Relaxed structures: amorphous SiO2/HfO2 with an oxide layer of 50% Ba and 50% Eu

Each slab has the added oxide between SiO2 below and HfO2 above. Learned potentials melted, quenched and relaxed it. DFT then relaxed only its middle, for up to 12 steps.

A slab (Ba4Eu4Hf24O106Si24), relaxed in r2SCAN:
162
Lattice="10.5 0 0 0 10.5 0 0 0 30" pbc="T T F"
O 7.487 4.775 5.429
O 4.785 4.361 5.538
O 6.222 2.207 5.701
O 2.153 3.563 5.898
O 9.976 4.324 5.862
O 9.567 6.902 5.894
Si 6.265 3.812 5.987
O 1.538 8.068 6.114
O 0.274 1.742 6.188
Si 8.825 5.439 6.191
O 9.984 9.557 6.283
O 6.051 10.086 6.261
O 8.296 1.01 6.354
Si 0.625 3.317 6.432
Si 3.409 4.463 6.421
O 2.889 5.972 6.442
O 4.306 8.141 6.518
Si 10.488 8.053 6.632
Si 6.728 1.001 6.685
Si 9.77 0.587 6.775
Si 2.859 7.511 6.882
Si 5.507 8.925 7.264
O 6.395 3.799 7.607
O 8.242 5.737 7.678
O 6.797 7.999 7.702
O 0.604 3.731 7.986
O 3.838 4.085 7.955
O 6.477 1.127 8.312
O 0.049 7.833 8.284
O 9.853 0.628 8.382
Si 7.15 6.618 8.495
O 2.609 7.785 8.466
Si 5.287 4.387 8.617
O 4.895 9.647 8.582
O 5.663 5.964 8.683
Si 1.257 8.123 9.329
O 2.303 2.215 9.438
Si 5.624 0.341 9.452
Si 0.982 3.119 9.473
O 1.006 9.683 9.789
Si 10.366 0.36 9.874
O 4.577 1.484 9.895
O 7.81 6.895 9.918
O 5.387 4.093 10.233
O 0.028 1.991 10.311
O 1.095 4.412 10.42
O 1.287 7.072 10.556
Si 3.193 1.623 10.697
O 6.388 10.425 10.768
O 9.229 10.365 10.924
O 3.379 5.637 11.192
Si 1.744 5.669 11.247
Si 4.89 5.136 11.43
Si 7.407 6.854 11.48
O 2.746 0.375 11.555
O 5.808 6.476 11.583
O 3.258 2.871 11.799
Ba 7.375 2.175 11.997
O 7.57 8.385 12.042
Si 8.93 9.316 12.149
O 8.327 5.839 12.279
O 10.152 8.379 12.494
Ba 4.7 9.561 12.627
O 1.179 5.499 12.741
O 5.131 4.299 12.818
O 5.201 1.644 13.204
Si 4.223 2.9 13.164
Ba 0.941 2.707 13.34
O 8.617 10.322 13.418
Eu 9.895 6.537 13.593
O 8.725 3.255 13.901
O 3.299 3.29 14.403
O 3.884 7.842 14.601
Si 8.569 9.786 14.979
O 8.867 8.181 15.186
Si 9.039 3.95 15.3
O 8.687 5.572 15.367
O 1.834 9.516 15.408
O 7.015 9.914 15.399
O 0.175 3.865 15.504
Ba 4.415 5.451 15.477
O 9.655 0.173 15.818
Si 3.123 8.562 15.805
O 4.103 9.613 16.598
O 8.47 3.355 16.719
O 6.273 1.84 16.778
O 2.457 7.407 16.792
Hf 5.851 10.47 16.837
Hf 8.39 6.972 16.859
Hf 0.717 10.084 16.88
O 6.504 6.488 17.028
O 10.194 8.509 17.541
Eu 0.146 3.32 17.688
O 1.353 1.272 17.806
O 9.863 5.863 17.855
Hf 7.334 2.603 18.234
O 1.748 4.808 18.213
Hf 1.107 6.901 18.229
O 6.662 9.54 18.353
O 8.945 1.311 18.797
O 5.95 4.064 18.756
O 1.888 9.446 18.904
O 8.056 7.308 18.982
O 5.56 1.337 19.235
Eu 5.946 6.383 19.25
O 9.045 3.88 19.29
Hf 1.978 1.083 19.728
O 2.505 6.666 19.675
Eu 9.181 9.286 19.667
O 0.031 7.525 19.943
O 4.695 8.221 19.866
O 3.325 2.621 19.962
O 0.804 2.739 19.984
Hf 9.217 5.836 19.951
Hf 2.235 4.443 20.124
Hf 5.717 10.034 20.056
Hf 5.313 3.132 20.371
Hf 2.781 8.479 20.36
Hf 9.278 2.246 20.542
O 7.306 2.561 20.54
O 0.299 0.327 20.713
O 4.168 4.956 20.695
O 3.675 10.456 20.702
O 0.463 5.167 20.802
O 7.415 5.543 20.774
O 7.507 10.297 20.809
O 2.19 3.879 22.345
O 5.692 3.876 22.344
O 9.187 3.878 22.343
O 2.194 9.129 22.349
O 5.688 9.128 22.343
O 9.189 9.127 22.346
O 2.19 1.157 22.541
O 5.688 1.156 22.542
O 9.189 1.154 22.54
O 2.191 6.407 22.54
O 5.69 6.405 22.538
O 9.19 6.406 22.54
Hf 0.44 0.044 22.83
Hf 3.939 0.042 22.831
Hf 7.438 0.043 22.828
Hf 0.439 5.294 22.827
Hf 3.94 5.293 22.826
Hf 7.439 5.293 22.826
Hf 2.19 2.63 23.93
Hf 5.689 2.63 23.93
Hf 9.188 2.631 23.927
Hf 2.192 7.878 23.932
Hf 5.69 7.879 23.928
Hf 9.19 7.879 23.931
O 0.437 3.926 24.301
O 3.941 3.925 24.302
O 7.44 3.927 24.304
O 0.439 9.175 24.305
O 3.943 9.174 24.308
O 7.437 9.176 24.302
O 0.439 1.485 24.355
O 3.938 1.483 24.357
O 7.44 1.484 24.352
O 0.441 6.734 24.354
O 3.941 6.732 24.353
O 7.44 6.734 24.352

A slab (Ba4Eu4Hf24O106Si24), relaxed in r2SCAN:
162
Lattice="10.5 0 0 0 10.5 0 0 0 30" pbc="T T F"
O 8.751 1.072 5.474
O 0.899 1.515 5.591
O 9.747 3.645 5.682
O 7.981 8.925 5.752
O 6.188 0.344 5.952
O 3.649 1.097 6.006
O 9.071 6.394 5.958
Si 9.928 2.061 6.062
Si 7.746 10.481 6.191
O 7.373 4.471 6.33
Si 8.949 4.845 6.463
Si 2.13 1.106 6.589
Si 8.864 7.868 6.633
O 10.311 8.581 6.712
Si 5.07 1.144 6.804
O 5.533 2.681 6.97
O 1.906 10.106 7.166
Si 6.373 3.944 7.481
O 9.815 1.931 7.691
O 2.064 2.247 7.723
O 8.029 0.079 7.797
O 5.334 5.141 7.822
Si 0.784 9.171 7.849
O 9.45 4.824 8.02
O 8.181 7.773 8.118
O 4.922 0.519 8.304
O 1.421 7.861 8.535
Si 9.256 0.728 8.63
O 7.304 3.575 8.775
O 10.433 10.126 8.861
O 3.167 4.187 8.971
Si 4.35 5.271 9.09
Si 2.384 2.801 9.186
O 3.718 6.763 9.17
Si 9.25 5.339 9.535
Si 8.186 7.403 9.647
Si 4.74 1.037 9.794
Si 2.369 7.476 9.836
O 0.99 2.792 9.936
O 7.685 5.832 9.88
O 9.755 6.896 9.864
O 3.325 1.781 10.024
O 8.771 1.164 10.087
O 5.888 2.058 10.192
Si 6.507 3.553 10.241
O 5.269 4.658 10.331
O 7.245 8.406 10.467
O 9.752 4.411 10.746
O 2.608 8.804 10.771
O 4.904 10.297 10.8
O 1.813 6.405 10.937
Si 0.377 3.383 11.263
O 7.38 3.477 11.566
Eu 7.996 1.309 12.145
O 1.537 4.156 12.104
Si 7.131 8.247 12.089
O 1.766 0.456 12.18
O 10.278 2.293 12.289
Si 2.415 9.448 12.261
Si 1.473 5.805 12.417
Si 5.142 10.485 12.391
O 8.593 7.927 12.579
O 6.104 7.194 12.74
O 6.596 9.715 12.695
O 5.391 1.455 12.881
O 3.909 9.635 13.039
Ba 8.117 5.298 13.059
O 0.063 6.119 13.07
Si 0.536 1.037 13.151
O 9.815 0.004 13.262
O 1.608 8.621 13.349
O 2.693 5.878 13.519
Ba 3.647 3.106 13.629
O 8.036 2.177 14.224
Eu 10.067 8.236 14.188
O 1.282 1.676 14.437
Eu 5.688 8.102 14.759
Si 2.612 6.376 15.131
O 3.619 7.62 15.307
O 5.601 3.721 15.406
O 8.145 7.551 15.41
O 1.103 6.665 15.595
O 8.358 4.588 15.699
O 5.35 10.134 15.661
Hf 7.372 2.861 15.81
Ba 2.408 9.899 15.816
O 3.17 5.004 15.905
Ba 0.533 3.936 16.074
O 10.262 9.668 16.058
O 5.878 6.492 16.382
O 3.208 2.507 16.849
Hf 7.954 6.211 16.783
Hf 4.548 4.002 17.052
O 6.09 2.028 17.346
O 8.779 2.045 17.319
Hf 5.599 0.066 17.483
Hf 9.541 0.068 17.522
Si 5.411 7.098 17.85
O 4.799 8.576 17.934
O 7.507 10.253 18.05
O 9.256 5.747 18.189
O 0.867 0.649 18.303
O 6.696 4.294 18.313
O 4.356 5.922 18.285
O 3.893 0.441 18.532
O 6.928 7.041 18.518
O 1.158 3.533 18.609
Hf 2.478 2.107 18.677
Hf 7.571 2.554 18.938
O 3.958 3.436 19.219
O 9.572 9.305 19.176
Eu 0.277 5.153 19.822
Hf 7.647 5.579 19.887
O 8.654 3.811 19.995
O 2.15 8.899 20.039
O 6.548 1.276 20.123
Hf 4.008 5.18 20.135
Hf 7.62 10.014 20.131
Hf 0.621 10.181 20.125
Hf 3.874 9.787 20.154
O 5.795 9.235 20.305
O 2.324 1.022 20.543
O 2.314 6.031 20.523
O 9.263 0.868 20.552
O 5.761 6.035 20.626
O 9.177 6.538 20.661
O 0.544 5.084 22.207
O 4.036 5.076 22.204
O 7.538 5.078 22.202
O 0.537 10.333 22.202
O 4.038 10.328 22.2
O 7.542 10.327 22.2
O 0.54 2.361 22.393
O 4.039 2.354 22.396
O 7.541 2.354 22.396
O 0.541 7.61 22.396
O 4.039 7.603 22.398
O 7.541 7.604 22.397
Hf 2.287 1.243 22.682
Hf 5.789 1.241 22.684
Hf 9.291 1.242 22.685
Hf 2.289 6.491 22.691
Hf 5.789 6.49 22.687
Hf 9.292 6.493 22.686
Hf 0.541 3.827 23.788
Hf 4.039 3.826 23.787
Hf 7.54 3.825 23.785
Hf 0.541 9.079 23.786
Hf 4.041 9.077 23.784
Hf 7.542 9.077 23.785
O 2.288 2.678 24.211
O 5.79 2.678 24.21
O 9.292 2.678 24.213
O 2.29 5.12 24.167
O 5.788 5.119 24.16
O 9.287 5.119 24.157
O 2.29 7.931 24.214
O 5.79 7.929 24.211
O 9.291 7.928 24.213
O 2.288 10.372 24.155
O 5.789 10.37 24.156
O 9.288 10.37 24.16

A slab (Ba4Eu4Hf24O106Si24), relaxed in r2SCAN:
162
Lattice="10.5 0 0 0 10.5 0 0 0 30" pbc="T T F"
O 8.5 3.417 5.159
O 6.526 1.433 5.677
Si 7.221 2.867 6.079
O 3.839 0.305 6.247
O 5.876 3.805 6.291
Si 9.366 3.855 6.548
Si 5.399 0.698 6.644
O 9.153 5.465 6.701
O 0.466 3.497 6.768
O 6.089 9.77 6.911
O 1.533 9.385 7.098
Si 2.679 0.043 7.395
O 8.234 2.994 7.431
O 3.312 3.668 7.392
O 7.688 7.738 7.489
O 1.906 1.447 7.627
Si 4.943 3.433 7.602
Si 1.785 3.06 7.694
O 5.182 1.82 7.834
Si 8.811 6.591 7.822
O 10.291 7.312 8.014
Si 6.584 8.789 8.079
Si 1.046 8.331 8.277
O 2.461 7.602 8.72
O 5.242 8.067 8.701
O 3.459 9.999 8.741
O 5.672 4.279 8.782
O 8.081 5.749 9.019
O 7.314 9.8 9.127
O 1.367 3.552 9.19
Si 3.756 8.474 9.273
O 0.505 9.265 9.491
Si 6.69 5.142 9.752
O 1.372 1.089 10.229
O 5.677 6.276 10.382
O 9.309 0.266 10.572
Si 1.412 2.67 10.571
Si 7.821 10.155 10.647
Si 0.377 10.354 10.654
O 4.077 8.437 10.852
O 7.176 4.329 11.073
O 2.808 2.986 11.321
O 6.938 0.767 11.459
Si 4.733 7.014 11.458
O 0.212 2.875 11.601
O 7.779 8.866 11.641
O 3.308 6.334 11.806
O 0.898 9.835 12.061
O 4.883 4.25 12.154
O 8.564 6.641 12.322
O 0.619 5.893 12.354
Ba 3.39 0.061 12.538
Si 6.46 4.185 12.556
O 5.758 7.523 12.613
Si 3.549 3.518 12.677
Si 7.402 7.728 12.758
Si 2.154 6.086 12.948
Si 7.346 1.287 12.981
O 9.104 4.14 13.015
O 8.976 1.491 13.11
Si 10.003 2.768 13.06
Si 9.64 5.667 13.059
O 6.7 2.732 13.197
O 2.652 4.62 13.532
O 3.835 2.295 13.644
O 6.692 5.236 13.743
O 2.147 7.255 14.016
Ba 10.443 8.727 14.037
O 6.74 0.341 14.115
O 0.469 2.896 14.331
O 7.69 8.074 14.309
O 9.789 6.027 14.632
O 2.45 10.268 14.819
O 0.017 0.413 15.688
Eu 6.881 5.976 15.772
Eu 6.588 9.502 15.845
Ba 3.234 2.961 15.973
Eu 10.28 4.289 15.967
Si 1.581 0.032 16.104
O 5.582 7.625 16.189
O 8.768 2.403 16.27
Ba 3.125 7.326 16.371
Si 9.474 1.034 16.765
O 5.482 4.381 16.916
Eu 6.631 2.376 16.979
O 1.657 4.932 16.989
O 1.492 9.205 17.048
O 8.387 10.333 17.003
O 5.358 0.506 17.06
O 8.594 5.201 17.074
O 1.94 1.144 17.218
O 9.936 1.28 18.336
O 3.48 3.57 18.837
O 3.541 6.128 18.781
O 6.828 6.176 18.834
O 3.557 8.894 18.776
O 6.938 9 18.845
O 6.987 1.074 18.896
O 6.98 3.607 18.882
O 10.412 4.022 18.885
Hf 1.87 10.196 18.866
Hf 1.874 4.865 18.962
Hf 8.527 4.984 19.029
O 3.525 0.838 19.09
Hf 5.199 4.96 19.061
O 10.398 9.276 19.06
Hf 5.246 10.362 19.093
Hf 8.606 10.272 19.189
O 1.44 6.579 19.993
O 8.929 6.62 20.115
O 1.465 1.268 20.259
Hf 10.396 2.481 20.303
Hf 3.483 7.614 20.305
Hf 6.889 7.625 20.317
Hf 3.413 2.301 20.412
Hf 10.476 7.876 20.444
Hf 6.97 2.353 20.481
O 8.782 1.243 20.632
O 5.175 6.488 20.596
O 5.263 1.247 20.671
O 1.721 3.754 20.804
O 5.21 3.776 20.792
O 8.652 3.807 20.835
O 1.81 9.009 20.804
O 5.203 8.994 20.788
O 8.601 9.013 20.869
O 3.449 2.618 22.482
O 6.946 2.622 22.485
O 10.452 2.626 22.48
O 3.451 7.87 22.473
O 6.951 7.874 22.477
O 10.45 7.875 22.481
O 3.45 5.144 22.669
O 6.952 5.149 22.672
O 10.449 5.153 22.678
O 3.452 10.397 22.675
O 6.953 10.401 22.67
O 10.452 10.402 22.668
Hf 1.697 4.034 22.964
Hf 5.2 4.029 22.963
Hf 8.701 4.036 22.966
Hf 1.701 9.284 22.959
Hf 5.202 9.283 22.959
Hf 8.702 9.285 22.96
Hf 3.451 1.367 24.066
Hf 6.952 1.367 24.066
Hf 10.453 1.369 24.062
Hf 3.452 6.617 24.057
Hf 6.952 6.62 24.061
Hf 10.451 6.623 24.066
O 1.697 2.661 24.438
O 5.197 2.662 24.442
O 8.703 2.661 24.436
O 1.703 7.913 24.432
O 5.2 7.912 24.431
O 8.7 7.914 24.434
O 1.7 0.219 24.488
O 5.204 0.22 24.487
O 8.702 0.219 24.488
O 1.703 5.471 24.489
O 5.201 5.471 24.483
O 8.699 5.472 24.494

A slab (Ba4Eu4Hf24O106Si24), relaxed in r2SCAN:
162
Lattice="10.5 0 0 0 10.5 0 0 0 29" pbc="T T F"
O 1.021 2.878 5.082
O 8.848 3.365 5.061
O 9.662 0.844 5.212
O 3.728 3.622 5.247
O 8.934 8.699 5.209
O 1.872 5.429 5.268
O 8.555 5.945 5.291
O 5.6 1.878 5.55
O 6.349 4.383 5.543
Si 10.038 2.383 5.601
Si 2.183 3.877 5.677
Si 7.954 4.515 5.808
O 3.03 7.819 5.896
Si 8.817 10.15 5.944
Si 5.149 3.364 5.995
Si 9.135 7.288 6.01
O 4.617 9.996 6.064
O 7.244 10.468 6.06
Si 1.817 6.752 6.223
O 0.26 7.228 6.188
Si 5.798 0.552 6.44
Si 4.233 8.568 6.73
O 5.679 7.827 6.926
O 10.024 2.492 7.229
O 2.139 3.711 7.298
O 8.171 4.303 7.423
O 8.223 7.359 7.369
O 9.385 9.998 7.445
O 4.959 3.397 7.623
O 2.187 6.271 7.735
O 5.723 0.973 8.022
Si 6.803 7.678 8.095
Si 9.48 3.697 8.171
O 3.749 8.803 8.245
O 1.15 9.013 8.242
O 0.044 4.913 8.274
Si 1.66 4.864 8.33
Si 10.202 9.527 8.726
O 6.825 9.06 8.906
Si 5.043 3.444 9.228
O 6.662 6.558 9.234
Si 2.485 9.058 9.221
Si 6.325 1.061 9.534
O 10.423 0.391 9.606
O 9.298 2.935 9.59
O 2.732 0.109 9.66
O 9.271 8.62 9.715
O 6.341 2.666 9.762
O 2.26 4.75 9.8
O 4.935 4.861 9.919
O 7.746 0.479 10.035
O 3.717 2.576 9.957
Si 7.805 9.351 10.181
Si 10.184 1.79 10.44
O 1.178 2.498 10.422
O 2.223 8.153 10.506
O 5.209 0.449 10.552
Si 5.928 5.995 10.626
Si 3.661 0.927 10.669
Si 2.404 3.423 10.776
Eu 8.912 6.673 11.267
O 4.941 6.989 11.39
O 7.146 5.434 11.482
O 7.535 8.649 11.549
Eu 2.852 6.36 11.749
O 9.78 1.499 11.937
O 0.241 5.485 11.872
O 3.1 1.108 12.11
O 2.892 4.052 12.125
Ba 1.142 9.787 12.858
O 9.593 7.346 13.202
Si 0.272 6.211 13.36
O 1.693 7.007 13.436
Ba 5.971 9.313 13.704
Ba 9.593 2.71 14.159
O 3.571 8.774 14.275
Ba 3.401 2.773 14.367
O 0.09 5.226 14.63
O 1.227 1.265 14.696
O 4.861 0.836 14.894
O 4.111 5.159 15.162
O 1.155 8.774 15.535
O 9.305 0.56 15.614
Si 2.814 8.652 15.655
O 6.605 9.741 16.193
Hf 0.731 0.275 16.308
Eu 0.357 6.684 16.457
O 3.125 7.255 16.541
Si 4.145 5.87 16.557
Hf 5.043 0.417 16.715
O 8.814 7.255 16.69
O 2.946 9.938 16.709
O 6.756 1.854 16.867
Hf 8.111 0.084 17.18
O 5.609 6.126 17.32
O 1.17 1.707 17.708
O 9.966 9.816 17.666
O 3.897 1.946 17.764
O 0.743 4.812 17.825
O 3.512 4.957 17.805
O 8.366 4.871 17.963
Hf 7.509 6.777 18.015
O 9.02 1.75 18.11
O 4.863 8.921 18.128
Hf 7.548 3.068 18.275
Hf 2.174 3.379 18.336
O 0.789 7.589 18.554
O 7.719 8.779 18.615
O 6.301 0.569 19.001
Eu 2.688 8.754 18.958
O 5.932 3.564 19.311
Hf 9.983 4.895 19.432
Hf 9.856 8.732 19.386
Hf 10.432 1.33 19.527
Hf 4.78 1.779 19.547
Hf 4.809 5.441 19.468
O 6.195 6.908 19.699
Hf 5.924 9.061 19.66
O 0.988 10.134 19.697
O 0.813 3.253 19.792
O 8.996 6.76 19.787
O 8.74 3.417 19.998
O 3.476 3.454 19.963
O 3.488 6.837 19.986
O 3.882 10.463 20.038
O 8.932 10.499 20.066
O 4.831 1.675 21.61
O 10.078 1.672 21.591
O 4.829 5.173 21.61
O 10.078 5.167 21.595
O 4.831 8.669 21.609
O 10.079 8.673 21.593
O 2.303 1.671 21.798
O 7.549 1.668 21.794
O 2.304 5.168 21.8
O 7.549 5.17 21.788
O 2.305 8.672 21.799
O 7.55 8.668 21.785
Hf 3.421 3.419 22.096
Hf 8.667 3.42 22.073
Hf 3.421 6.921 22.093
Hf 8.669 6.919 22.073
Hf 3.419 10.422 22.092
Hf 8.667 10.419 22.072
Hf 0.826 1.669 23.181
Hf 6.085 1.667 23.192
Hf 0.83 5.166 23.183
Hf 6.086 5.169 23.189
Hf 0.83 8.67 23.18
Hf 6.087 8.666 23.188
O 10.036 3.418 23.548
O 10.037 6.92 23.547
O 10.034 10.425 23.546
O 1.978 3.416 23.617
O 4.791 3.423 23.569
O 7.234 3.42 23.606
O 1.976 6.919 23.609
O 4.79 6.92 23.569
O 7.234 6.919 23.604
O 1.975 10.419 23.613
O 4.79 10.422 23.564
O 7.233 10.413 23.606

A slab (Ba4Eu4Hf24O106Si24), relaxed in r2SCAN:
162
Lattice="10.5 0 0 0 10.5 0 0 0 30" pbc="T T F"
O 0.058 4.29 5.399
O 0.013 8.662 5.391
O 9.067 2.102 5.508
O 8.322 10.027 5.47
O 1.52 6.485 5.642
O 8.272 7.332 5.665
O 2.578 8.879 5.731
O 6.614 1.457 5.789
O 2.605 4.09 5.764
O 8.034 4.657 5.861
Si 9.034 8.709 6.041
Si 8.101 0.973 6.144
Si 9.26 3.594 6.068
Si 1.323 4.971 6.139
Si 1.286 8.006 6.119
O 4.25 2.17 6.248
O 4.821 10.1 6.154
O 4.728 7.453 6.285
Si 5.319 1.043 6.644
O 4.949 4.838 6.587
Si 3.943 8.838 6.581
Si 3.852 3.66 6.676
Si 8.076 6.075 6.668
Si 5.199 6.271 7.291
O 6.773 6.34 7.552
O 9.481 3.463 7.685
O 9.29 6.03 7.75
O 1.049 8.034 7.732
O 9.126 8.83 7.665
O 8.233 0.871 7.767
O 1.112 4.947 7.767
O 5.707 0.946 8.235
O 3.523 3.583 8.237
O 3.565 8.89 8.16
Si 10.117 4.784 8.389
O 4.507 6.543 8.739
Si 10.39 8.672 8.668
Si 7.152 0.854 8.986
O 1.491 1.993 9.013
O 0.303 10.11 9.251
Si 4.058 7.974 9.374
Si 2.828 2.933 9.549
O 9.876 7.649 9.824
O 7.379 10.081 9.926
O 7.025 2.172 9.969
O 9.954 4.926 9.989
Si 1.109 0.753 10.068
O 4.205 2.297 10.205
O 5.276 8.65 10.176
O 2.825 7.888 10.423
O 2.538 0.06 10.568
O 2.197 3.846 10.72
Si 9.313 6.408 10.721
O 7.791 5.819 10.859
Si 5.601 2.114 10.962
Si 6.29 9.592 11.074
O 0.342 1.232 11.412
Si 2.632 9.179 11.421
O 5.645 0.571 11.541
Eu 8.282 3.699 11.467
O 6.112 3.212 12.024
O 9.888 6.536 12.179
O 6.86 8.737 12.254
O 1.297 9.064 12.292
Si 2.506 4.097 12.355
O 3.088 5.602 12.421
Ba 5.473 6.378 12.388
O 3.884 9.062 12.479
O 3.235 2.829 12.96
O 1.075 4.404 13.232
Eu 1.282 6.882 13.236
Hf 0.91 0.562 13.325
O 9.105 3.507 13.405
Si 3.582 9.227 14.12
O 2.702 0.105 14.22
Si 0.002 3.622 14.217
Ba 4.985 1.658 14.305
O 10.162 10.111 14.296
O 0.567 2.147 14.548
Ba 8.189 8.513 14.462
O 2.77 7.937 14.625
O 5.005 5.792 14.883
O 10.485 7.282 14.946
O 4.928 9.224 14.988
O 6.901 3.914 15.603
O 10.269 4.417 15.666
Si 5.515 4.678 15.93
O 4.517 3.401 16.247
Eu 4.07 7.395 16.446
O 8.079 10.183 16.395
Hf 10.411 6.391 16.602
O 8.4 6.831 16.652
Ba 0.214 10.271 16.839
Eu 8.512 3.293 16.908
O 1.931 6.643 16.886
O 5.266 0.643 17.349
O 5.521 5.583 17.306
O 2.545 1.972 17.791
Hf 4.472 2.292 17.893
Hf 6.974 10.236 17.946
O 6.072 8.337 17.966
Hf 7.125 6.561 18.117
O 0.165 7.909 18.197
O 7.542 1.759 18.298
O 8.072 4.727 18.447
O 2.956 4.931 18.451
O 0.307 5.122 18.478
O 10.218 2.467 18.618
Hf 1.538 3.437 18.626
O 3.416 8.014 18.697
Hf 1.822 6.779 18.952
O 8.88 10.104 19.06
O 5.058 3.185 19.554
O 8.43 7.004 19.56
Hf 8.818 1.606 19.786
O 5.606 6.454 19.818
Hf 4.277 4.969 19.969
Hf 9.3 5.232 20.029
Hf 4.939 8.375 20.022
Hf 9.828 8.538 20.027
O 6.22 9.896 20.13
O 2.314 3.304 20.38
O 0.971 9.545 20.4
O 0.303 6.69 20.523
O 7.923 3.208 20.694
O 2.803 6.149 20.775
O 8.384 0.635 21.481
O 3.595 8.977 21.541
O 0.375 1.314 21.568
O 0.111 4.391 21.657
O 8.436 5.518 21.794
O 8.608 8.348 21.85
O 5.019 4.732 21.91
O 5.924 8.106 21.991
Hf 1.527 2.901 22.156
Hf 6.511 3.213 22.177
Hf 1.812 10.055 22.191
O 5.816 1.291 22.332
Hf 6.953 9.952 22.259
Hf 1.419 6.162 22.413
O 0.961 8.131 22.528
O 2.84 1.451 22.683
Hf 7.09 6.635 22.939
Hf 9.51 1.137 23.102
O 8.144 2.632 23.223
O 2.455 4.357 23.162
Hf 9.299 4.444 23.319
Hf 4.298 8.271 23.394
O 7.021 4.707 23.625
O 3.002 6.685 23.62
Hf 9.683 8.415 23.56
O 0.107 2.825 23.744
Hf 4.309 4.945 23.725
O 0.331 10.187 23.712
Hf 4.426 1.042 23.765
O 10.382 6.104 23.805
O 8.333 10.093 23.767
O 3.104 9.834 23.924
O 5.617 9.852 23.885
O 4.756 2.992 24.239
O 5.387 6.657 24.158
O 8.149 7.393 24.332

A slab (Ba4Eu4Hf24O106Si24), relaxed in r2SCAN:
162
Lattice="10.5 0 0 0 10.5 0 0 0 29" pbc="T T F"
O 4.976 3.59 5.044
O 7.311 4.863 5.096
O 5.118 6.359 5.105
O 5.819 0.955 5.245
O 6.064 8.851 5.157
O 8.28 0.032 5.377
O 0.345 1.408 5.423
O 8.697 2.614 5.35
O 3.318 1.573 5.523
Si 5.746 4.946 5.561
Si 4.845 2.131 5.796
Si 5.002 7.804 5.834
O 3.46 8.271 5.76
Si 6.719 10.214 5.781
Si 9.296 1.217 5.926
Si 8.514 4.124 5.908
O 9.864 5.05 5.854
Si 1.825 1.175 6.101
O 1.703 10.051 6.106
O 1.164 7.209 6.311
Si 2.095 8.552 6.586
Si 0.31 5.913 6.885
O 5.679 4.941 7.193
O 5.481 2.404 7.306
O 1.847 2.175 7.389
O 7.958 3.794 7.405
O 5.318 7.782 7.434
O 6.62 9.999 7.418
O 9.252 0.925 7.556
O 1.253 4.799 7.618
Si 6.4 3.652 7.877
O 9.771 6.56 7.911
O 2.117 8.838 8.185
Si 1.799 3.466 8.367
Si 5.643 9.071 8.367
O 8.858 8.914 8.585
O 4.357 10.012 8.685
Si 9.001 0.026 8.86
O 3.152 4.187 9.099
Si 9.14 7.395 9.155
O 6.602 3.194 9.433
O 7.697 0.652 9.619
O 10.405 0.206 9.698
O 0.978 2.943 9.674
O 5.318 5.681 9.741
O 7.842 6.607 9.741
O 6.08 8.41 9.769
O 2.391 0.921 9.893
Si 3.875 0.287 10.02
Si 3.746 5.348 10.135
Si 6.706 1.786 10.225
Eu 1.744 8.794 10.201
O 3.043 6.79 10.32
Si 6.314 6.862 10.308
O 5.147 1.27 10.403
O 10.207 7.524 10.419
Si 0.69 1.48 10.456
O 9.8 2.321 11.129
O 3.664 9.693 11.214
O 3.62 4.652 11.663
O 7.217 2.022 11.758
O 6.044 6.88 11.895
O 1.037 0.784 11.955
Si 10.362 7.706 12.158
O 1.474 7.709 12.315
O 9.836 9.236 12.341
Si 8.742 2.307 12.369
Ba 0.69 4.519 12.406
Eu 4.038 7.854 12.543
O 9.604 6.523 12.873
Si 10.481 0.075 13.035
Ba 4.704 1.452 13.017
O 8.816 3.684 13.158
O 9.197 1.048 13.315
Si 3.999 4.553 13.297
O 5.489 9.401 13.428
O 5.466 3.959 13.506
O 2.924 3.493 13.945
Ba 7.35 5.696 13.924
O 3.709 6.024 13.982
O 0.832 10.24 14.322
O 3.733 8.414 14.959
Si 5.108 9.379 14.991
O 4.455 0.36 15.357
Eu 2.232 10.103 15.886
O 6.166 8.737 16.003
Hf 3.388 6.706 16.118
Eu 3.145 3.45 16.291
O 4.796 5.222 16.403
O 1.914 5.31 16.472
O 1.859 1.657 16.639
O 1.877 8.076 16.77
Ba 6.63 1.423 17.007
O 7.42 3.721 17.761
O 4.39 7.25 17.84
O 7.867 9.889 17.796
O 4.721 3.13 17.944
O 10.062 3.284 17.999
O 7.068 6.695 18.028
O 9.933 6.752 18.041
O 4.947 10.137 18.028
Hf 5.988 4.971 18.137
Hf 6.326 8.613 18.099
O 0.213 10.245 18.135
Hf 0.632 5.067 18.212
Hf 0.877 1.724 18.415
Hf 0.836 8.279 18.491
O 2.057 3.614 18.617
O 1.82 6.419 19.111
O 2.554 1.292 19.42
O 7.791 1.499 19.431
Hf 8.596 3.319 19.519
O 2.503 8.824 19.482
Hf 8.843 10.259 19.511
Hf 3.723 3.05 19.639
Hf 8.54 6.72 19.628
Hf 3.614 7.022 19.656
Hf 3.912 10.308 19.661
O 4.599 5.07 19.835
O 7.615 8.524 19.803
O 7.438 5.003 19.909
O 10.071 4.995 20.015
O 10.216 1.55 20.088
O 4.994 8.506 20.104
O 10.114 8.478 20.102
O 4.947 1.531 20.174
O 3.723 3.279 21.738
O 8.974 3.275 21.738
O 3.725 6.772 21.733
O 8.972 6.777 21.733
O 3.723 10.289 21.73
O 8.971 10.287 21.729
O 0.998 3.277 21.937
O 6.248 3.274 21.927
O 0.995 6.774 21.93
O 6.247 6.77 21.934
O 0.996 10.279 21.927
O 6.245 10.274 21.93
Hf 5.129 1.524 22.219
Hf 10.38 1.527 22.222
Hf 5.13 5.021 22.224
Hf 10.382 5.024 22.225
Hf 5.135 8.522 22.22
Hf 10.383 8.527 22.217
Hf 2.466 3.276 23.324
Hf 7.713 3.272 23.32
Hf 2.468 6.774 23.316
Hf 7.718 6.771 23.319
Hf 2.467 10.279 23.314
Hf 7.718 10.276 23.316
O 1.314 1.524 23.748
O 3.756 1.527 23.692
O 6.562 1.524 23.745
O 9.005 1.524 23.694
O 3.758 5.026 23.697
O 6.565 5.02 23.749
O 9.005 5.026 23.693
O 1.321 8.527 23.739
O 3.759 8.528 23.686
O 6.571 8.522 23.745
O 9.01 8.528 23.686
O 1.317 5.028 23.751
